Relaxed structures from a DFT study of the aqueous equilibrium [Co(HO2)(H2O)5]⁺ ⇌ [Co(HO2)(OH)(H2O)4] + H⁺; ligand, in any protonation state: peroxide

They can include metastable forms and fragments. Learned potentials proposed many of the starting structures.

A dissolved species (1 Co, 11 H and 7 O atoms, charge +1, quartet), relaxed in B3LYP-D4 in a continuum of water:
19
pbc="F F F"
Co -0.151 0.044 -0.083
O 2.141 -1.543 -0.553
O 0.687 -1.59 -0.737
O -1.704 0.096 -1.579
O -1.093 1.669 0.948
O -1.572 -1.143 1.085
O 0.977 1.468 -1.246
O 1.467 0.223 1.371
H 2.35 -2.462 -0.316
H -2.411 -0.548 -1.413
H -1.406 -0.081 -2.486
H -1.994 1.884 0.655
H -0.609 2.511 0.933
H -1.755 -0.783 1.967
H -1.251 -2.046 1.242
H 1.826 1.715 -0.846
H 1.198 1.164 -2.141
H 1.252 -0.126 2.249
H 2.048 -0.451 0.95

A dissolved species (1 Co, 9 H and 6 O atoms, charge +1, quartet), relaxed in B3LYP-D4 in a continuum of water:
16
pbc="F F F"
Co -0.093 0.174 0.201
O 2.594 0.438 -0.783
O 1.761 0.565 0.407
O -1.553 1.486 -0.429
O -0.881 -1.728 0.263
O -0.506 0.602 2.235
O 0.263 -0.146 -1.942
H 3.166 -0.319 -0.565
H -1.541 1.751 -1.363
H -1.71 2.296 0.085
H -0.661 -2.36 -0.442
H -0.836 -2.221 1.099
H 0.072 0.156 2.876
H -1.411 0.403 2.528
H 1.243 -0.056 -1.899
H 0.094 -1.043 -2.271

A dissolved species (1 Co, 11 H and 7 O atoms, charge +1, quartet), relaxed in B3LYP-D4 in a continuum of water:
19
pbc="F F F"
Co -0.121 -0.026 -0.12
O 2.186 -1.64 -0.38
O 0.747 -1.686 -0.658
O -1.546 -0.064 -1.74
O -1.105 1.638 0.805
O -1.631 -1.17 0.973
O 1.1 1.355 -1.242
O 1.397 0.182 1.438
H 2.375 -2.554 -0.109
H -1.581 0.737 -2.288
H -2.462 -0.221 -1.459
H -1.985 1.855 0.459
H -0.61 2.473 0.798
H -1.861 -0.791 1.837
H -1.333 -2.074 1.165
H 1.905 1.627 -0.772
H 1.411 1.008 -2.094
H 1.116 -0.14 2.309
H 1.997 -0.51 1.079

A dissolved species (1 Co, 11 H and 7 O atoms, charge +1, quartet), relaxed in B3LYP-D4 in a continuum of water:
19
pbc="F F F"
Co 0.152 -0.103 -0.119
O -1.789 -1.764 1.089
O -1.136 -1.565 -0.208
O -0.729 0.789 -1.917
O -1.107 0.819 1.413
O 1.525 -1.034 -1.498
O 1.348 1.669 -0.076
O 1.332 -0.826 1.535
H -2.696 -2.001 0.831
H -0.969 1.724 -1.82
H -1.556 0.342 -2.16
H -1.654 0.017 1.576
H -1.72 1.489 1.071
H 1.654 -0.546 -2.327
H 2.418 -1.189 -1.151
H 1.388 2.204 -0.885
H 1.159 2.295 0.642
H 1.368 -1.794 1.601
H 1.012 -0.526 2.401

A dissolved species (1 Co, 11 H and 7 O atoms, charge +1, quartet), relaxed in B3LYP-D4 in a continuum of water:
19
pbc="F F F"
Co -0.136 -0.169 -0.006
O 0.132 2.364 1.658
O 0.946 1.179 1.498
O 1.524 -1.447 0.295
O -1.077 -1.598 -1.276
O 0.98 0.533 -1.753
O -1.055 -1.042 1.72
O -1.351 1.375 -0.106
H -0.571 2.163 0.924
H 1.76 1.524 1.087
H 2.039 -1.311 1.107
H 2.176 -1.518 -0.421
H -0.944 -1.436 -2.224
H -2.037 -1.692 -1.162
H 1.355 -0.167 -2.312
H 0.437 1.071 -2.351
H -0.736 -0.666 2.557
H -2.02 -0.94 1.749
H -1.424 1.777 -0.983

A dissolved species (1 Co, 11 H and 7 O atoms, charge +1, quartet), relaxed in B3LYP-D4 in a continuum of water:
19
pbc="F F F"
Co -0.137 0.11 -0.032
O 1.588 0.769 -0.658
O 2.68 0.252 0.172
O -0.645 -0.522 -2.065
O -1.242 1.896 -0.511
O -1.967 -0.906 0.432
O -0.007 0.776 2.016
O 0.881 -1.685 0.684
H 0.426 1.638 2.128
H -2.107 -1.093 1.374
H -0.808 2.73 -0.266
H 0.141 -0.608 -2.628
H 1.792 -1.324 0.59
H 3.388 0.112 -0.479
H 0.832 -2.441 0.078
H 0.482 0.17 2.595
H -2.778 -0.465 0.133
H -1.435 1.98 -1.459
H -1.081 -1.388 -2.107

A dissolved species (1 Co, 9 H and 6 O atoms, charge +1, quartet), relaxed in B3LYP-D4 in a continuum of water:
16
pbc="F F F"
Co -0.052 0.001 0.289
O -1.924 0.306 0.081
O -2.33 1.138 -1.045
O 1.173 1.268 1.358
O 0.305 1.384 -1.378
O 0.983 -1.428 -0.771
O -0.34 -1.218 1.997
H -2.774 0.502 -1.634
H 1.655 0.926 2.128
H 1.796 1.829 0.867
H 0.731 1.001 -2.16
H -0.643 1.5 -1.62
H 0.723 -2.357 -0.664
H 1.141 -1.294 -1.721
H -0.914 -1.991 1.866
H 0.469 -1.567 2.406

A dissolved species (1 Co, 11 H and 7 O atoms, charge +1, quartet), relaxed in B3LYP-D4 in a continuum of water:
19
pbc="F F F"
Co 0.18 0.114 -0.103
O -1.562 0.621 -0.821
O -2.523 0.854 0.261
O 0.246 -1.592 -1.481
O 0.465 1.792 1.221
O -0.864 -0.808 1.584
O 1.988 -0.717 0.676
O 1.339 1.135 -1.603
H -1.732 -0.383 1.399
H 0.51 -2.429 -1.066
H 1.389 0.65 -2.443
H 0.033 2.608 0.921
H 2.454 -1.365 0.123
H -3.351 0.514 -0.119
H 1.019 2.02 -1.839
H 1.925 -1.123 1.556
H 0.121 1.64 2.116
H -0.627 -1.768 -1.867
H -1.012 -1.762 1.485

A dissolved species with 12 outer waters (1 Co, 35 H and 19 O atoms, charge +1, quartet), relaxed in B3LYP-D4 in a continuum of water:
55
pbc="F F F"
Co 0.25 0.656 0.856
O -1.568 -1.535 1.561
O -0.871 -0.951 0.42
O -0.978 1.863 -0.532
O -1.109 0.987 2.541
O 1.644 0.308 -0.696
O 1.286 2.421 1.353
O 1.59 -0.372 2.259
H -2.18 -2.184 1.117
H -0.478 2.313 -1.256
H -1.605 1.251 -0.995
H -1.638 0.167 2.497
H -1.72 1.719 2.302
H 1.387 0.245 -1.645
H 2.263 -0.438 -0.503
H 1.636 2.933 0.579
H 0.802 3.077 1.914
H 1.263 -1.273 2.51
H 1.71 0.112 3.09
O -1.008 -1.574 -3.396
H -0.736 -2.225 -2.698
H -1.231 -2.094 -4.183
O 1.761 -3.913 0.326
H 2.133 -4.799 0.448
H 1.327 -3.679 1.183
O -0.425 -3.009 -1.177
H 0.362 -3.484 -0.838
H -0.498 -2.21 -0.577
O 0.543 -2.85 2.541
H -0.336 -2.481 2.258
H 0.395 -3.29 3.391
O 0.448 2.856 -2.637
H 0.615 1.972 -3.048
H 0.024 3.402 -3.314
O -0.16 4.274 2.757
H -0.244 4.069 3.701
H -1.023 4.013 2.36
O -2.564 -0.134 -1.485
H -2.045 -0.549 -0.745
H -2.182 -0.553 -2.284
O -2.84 -3.452 0.135
H -3.56 -3.142 -0.435
H -2.047 -3.483 -0.45
O -2.309 3.202 1.424
H -1.931 2.846 0.583
H -3.222 3.464 1.236
O 0.941 0.288 -3.348
H 1.653 0.052 -3.961
H 0.232 -0.397 -3.47
O 2.22 3.823 -0.782
H 1.662 3.501 -1.529
H 3.125 3.565 -1.01
O 3.325 -1.607 0.275
H 2.86 -2.475 0.244
H 3.048 -1.226 1.13

A dissolved species (1 Co, 8 H and 6 O atoms, quartet), relaxed in B3LYP-D4 in a continuum of water:
15
pbc="F F F"
Co 0.183 -0.307 0.206
O -0.603 -0.275 -1.559
O -0.732 1.049 -2.177
O -0.395 -2.395 0.484
O -1.115 0.278 1.739
O 2.009 -0.66 0.686
O 0.534 1.935 0.004
H 0.155 1.947 -0.906
H 0.382 -2.976 0.525
H -1.429 1.197 1.717
H 2.565 0.132 0.711
H -0.191 0.961 -2.981
H 1.475 2.137 -0.105
H -0.938 -2.753 -0.237
H -1.9 -0.272 1.893

A dissolved species (1 Co, 6 H and 5 O atoms, quartet), relaxed in B3LYP-D4 in a continuum of water:
12
pbc="F F F"
Co 0.095 0.646 0.183
O 1.7 -0.319 -0.241
O 1.62 -0.778 -1.635
O -0.194 -0.012 2.161
O -1.071 -0.458 -1.18
O -0.43 2.451 0.368
H -0.135 -0.972 2.297
H -0.551 2.924 -0.468
H -0.356 -0.936 -1.653
H 2.021 -1.662 -1.581
H -1.037 0.254 2.564
H -1.661 -1.138 -0.816

A dissolved species (1 Co, 8 H and 6 O atoms, quartet), relaxed in B3LYP-D4 in a continuum of water:
15
pbc="F F F"
Co 0.063 -0.325 -0.277
O -2.163 1.525 -0.372
O -1.824 0.098 -0.343
O 0.48 1.912 -0.405
O -0.424 -2.429 0.027
O 0.829 -0.106 1.661
O 1.281 -0.733 -1.705
H -0.814 -2.648 0.889
H 1.724 0.046 -2.07
H 1.229 -0.889 2.073
H -0.481 2.125 -0.451
H -2.539 1.673 0.513
H 1.459 0.621 1.796
H 0.339 -3.022 -0.062
H 0.841 2.152 -1.272

A dissolved species (1 Co, 10 H and 7 O atoms, quartet), relaxed in B3LYP-D4 in a continuum of water:
18
pbc="F F F"
Co -0.03 0.1 0.034
O -0.067 1.57 -1.307
O 1.214 1.432 -2.023
O -0.213 -1.737 1.177
O -2.219 -0.099 -0.192
O 1.987 0.3 0.221
O 0.38 -1.221 -1.761
O -0.583 1.233 1.822
H -0.577 -1.619 2.07
H 0.633 -2.194 1.306
H -2.574 -0.921 0.182
H -2.487 -0.113 -1.124
H 1.79 1.124 -1.26
H 2.211 0.879 0.964
H 1.094 -1.861 -1.617
H 0.792 -0.498 -2.277
H -1.42 1.715 1.718
H 0.068 1.911 2.067

A dissolved species (1 Co, 8 H and 6 O atoms, quartet), relaxed in B3LYP-D4 in a continuum of water:
15
pbc="F F F"
Co 0.088 -0.438 0.264
O -0.94 1.901 1.635
O -1.243 0.505 1.304
O -0.001 0.076 -1.766
O -1.316 -2.093 0.018
O 1.494 -1.611 0.836
O 1.421 1.407 0.495
H -1.567 2.394 1.077
H 0.754 0.555 -2.142
H -0.205 -0.637 -2.394
H -0.967 -2.835 -0.501
H -2.153 -1.858 -0.413
H 2.325 -1.15 1.016
H 1.618 1.862 -0.338
H 0.69 1.923 0.91

A dissolved species (1 Co, 8 H and 6 O atoms, quartet), relaxed in B3LYP-D4 in a continuum of water:
15
pbc="F F F"
Co -0.241 -0.427 0.104
O 2.113 0.154 0.174
O 2.389 0.729 -1.125
O -0.328 1.306 1.268
O -2.38 -0.674 0
O 0.114 -2.047 1.06
O 0.141 -0.154 -1.802
H -2.841 -0.63 0.854
H -0.544 0.327 -2.287
H 0.411 1.928 1.167
H 1.024 -2.114 1.382
H 1.504 0.474 -1.597
H -1.138 1.838 1.208
H -2.833 -0.026 -0.564
H 2.61 -0.684 0.156

A dissolved species (1 Co, 8 H and 6 O atoms, quartet), relaxed in B3LYP-D4 in a continuum of water:
15
pbc="F F F"
Co -0.271 0.22 -0.063
O 0.863 -2.423 -0.389
O -0.074 -1.467 -0.988
O 1.316 1.53 -0.443
O 1.13 -0.591 1.537
O -1.611 0.728 1.214
O -1.391 1.055 -1.743
H 0.291 -3.184 -0.19
H 1.935 1.688 0.288
H 1.102 2.403 -0.81
H 1.2 -1.464 1.086
H 0.655 -0.764 2.365
H -1.364 0.541 2.131
H -2.303 1.277 -1.495
H -1.476 0.452 -2.499

A dissolved species (1 Co, 6 H and 5 O atoms, quartet), relaxed in B3LYP-D4 in a continuum of water:
12
pbc="F F F"
Co -0.142 0.444 0.484
O -1.615 -1.8 -0.177
O -1.66 -0.346 -0.386
O 0.317 1.948 -0.911
O 1.054 -1.269 0.225
O 0.196 1.387 2.087
H 0.198 0.836 2.883
H 0.318 1.678 -1.844
H 0.365 -1.901 -0.073
H 1.164 2.404 -0.772
H 1.722 -1.243 -0.48
H -1.919 -2.138 -1.037

A dissolved species (1 Co, 10 H and 7 O atoms, quartet), relaxed in B3LYP-D4 in a continuum of water:
18
pbc="F F F"
Co -0.326 -0.096 0.084
O 1.171 -1.024 -2.102
O 0.322 -1.587 -1.04
O 1.734 0.693 -0.007
O -0.556 1.13 -1.788
O -2.281 -0.131 0.4
O 0.048 -1.261 1.932
O -0.707 1.667 1.565
H 1.55 -1.817 -2.516
H 2.049 0.178 -0.777
H 2.287 0.412 0.738
H 0.048 0.644 -2.38
H -0.179 2.022 -1.722
H -2.793 0.034 -0.404
H -0.784 -1.518 2.362
H 0.495 -2.1 1.736
H -1.615 1.306 1.442
H -0.463 1.448 2.478

A dissolved species (1 Co, 8 H and 6 O atoms, quartet), relaxed in B3LYP-D4 in a continuum of water:
15
pbc="F F F"
Co -0.294 0.007 0.33
O 0.507 -1.437 -2.049
O 0.226 -1.593 -0.619
O 1.277 1.298 0.83
O -0.319 1.08 -1.693
O -2.058 0.63 0.756
O -0.044 -1.052 2.226
H -0.154 -2.019 -2.461
H 1.776 1.704 0.102
H 1.941 0.963 1.454
H 0.035 0.283 -2.153
H 0.363 1.762 -1.798
H -2.422 1.224 0.085
H -0.746 -0.833 2.861
H -0.088 -2.017 2.129

A dissolved species with 12 outer waters (1 Co, 34 H and 19 O atoms, quartet), relaxed in B3LYP-D4 in a continuum of water:
54
pbc="F F F"
Co 0.035 -1.165 0.496
O 0.42 0.253 -0.911
O 1.342 -0.215 -1.94
O -0.578 -2.936 1.726
O -2.082 -1.02 -0.074
O 1.959 -1.452 1.142
O 0.38 -2.63 -1.128
O -0.403 0.171 2.147
H -0.588 -2.653 2.675
H 0.172 -3.562 1.623
H -2.606 -1.781 0.273
H -2.245 -1.008 -1.052
H 2.226 -0.126 -1.478
H 2.039 -1.196 2.072
H 1.018 -3.291 -0.799
H 0.887 -2.016 -1.704
H -1.194 0.727 1.923
H 0.344 0.804 2.315
O 1.18 1.785 -3.914
H 1.304 1.032 -3.293
H 1.614 2.536 -3.449
O -1.575 3.369 -0.471
H -2.028 4.198 -0.686
H -1.548 2.84 -1.309
O -2.629 1.391 1.203
H -2.609 0.592 0.63
H -2.323 2.129 0.628
O 2.391 3.736 -2.309
H 2.069 4.643 -2.418
H 1.958 3.408 -1.48
O -0.615 -1.686 4.134
H -1.477 -1.668 4.575
H -0.602 -0.89 3.548
O 1.665 1.891 2.434
H 1.513 2.611 3.065
H 1.53 2.295 1.537
O 3.519 -0.107 -0.416
H 3.626 0.786 -0.057
H 2.958 -0.611 0.272
O 1.837 -4.033 0.884
H 2.573 -4.546 1.246
H 2.05 -3.055 1.045
O -2.518 -0.837 -2.763
H -3.459 -0.749 -2.977
H -2.15 0.08 -2.822
O -3.161 -3.335 0.943
H -3.752 -3.262 1.707
H -2.252 -3.388 1.322
O 1.139 2.674 -0.108
H 0.931 1.741 -0.416
H 0.26 3.11 -0.125
O -1.257 1.557 -2.47
H -0.671 1.044 -1.831
H -0.614 1.816 -3.164

A dissolved species with 12 outer waters (1 Co, 32 H and 18 O atoms, quartet), relaxed in B3LYP-D4 in a continuum of water:
51
pbc="F F F"
Co 0.595 0.314 -0.602
O -1.74 2.065 -0.336
O -1.321 0.671 -0.388
O 0.674 2.451 -1.387
O 0.298 -1.687 0.043
O 1.725 0.961 1.034
O 1.864 -0.246 -2.004
H 0 -1.748 0.988
H 2.464 0.468 -2.263
H 2.442 0.297 1.252
H -0.223 2.664 -1.036
H -1.896 2.188 0.64
H 2.174 1.827 0.853
H 1.142 -2.177 -0.035
H 0.576 2.445 -2.375
O 0.387 -0.417 -4.189
H 0.925 -0.779 -4.907
H 0.977 -0.438 -3.373
O -2.953 -0.563 1.36
H -3.627 -1.029 0.816
H -2.352 -0.142 0.688
O -2.257 2.03 2.342
H -2.767 1.205 2.215
H -1.409 1.715 2.734
O 0.118 0.911 3.233
H 0.758 1.012 2.485
H 0.595 1.173 4.035
O 0.256 2.308 -4.07
H 0.961 2.686 -4.618
H 0.304 1.329 -4.224
O 3.591 -0.884 1.521
H 3.36 -1.418 2.296
H 3.448 -1.479 0.742
O -2.801 -0.536 -2.268
H -3.132 0.13 -2.888
H -2.238 -0.035 -1.614
O 2.927 -2.262 -0.721
H 3.422 -2.895 -1.26
H 2.632 -1.512 -1.331
O -0.819 -3.735 4.329
H -0.788 -2.992 3.68
H -0.353 -4.463 3.891
O -0.754 -1.636 2.546
H -1.642 -1.376 2.191
H -0.399 -0.798 2.922
O 2.628 3.383 0.239
H 3.503 3.378 -0.178
H 1.987 3.215 -0.494
O -4.647 -1.661 -0.577
H -4.031 -1.295 -1.261
H -4.591 -2.623 -0.679
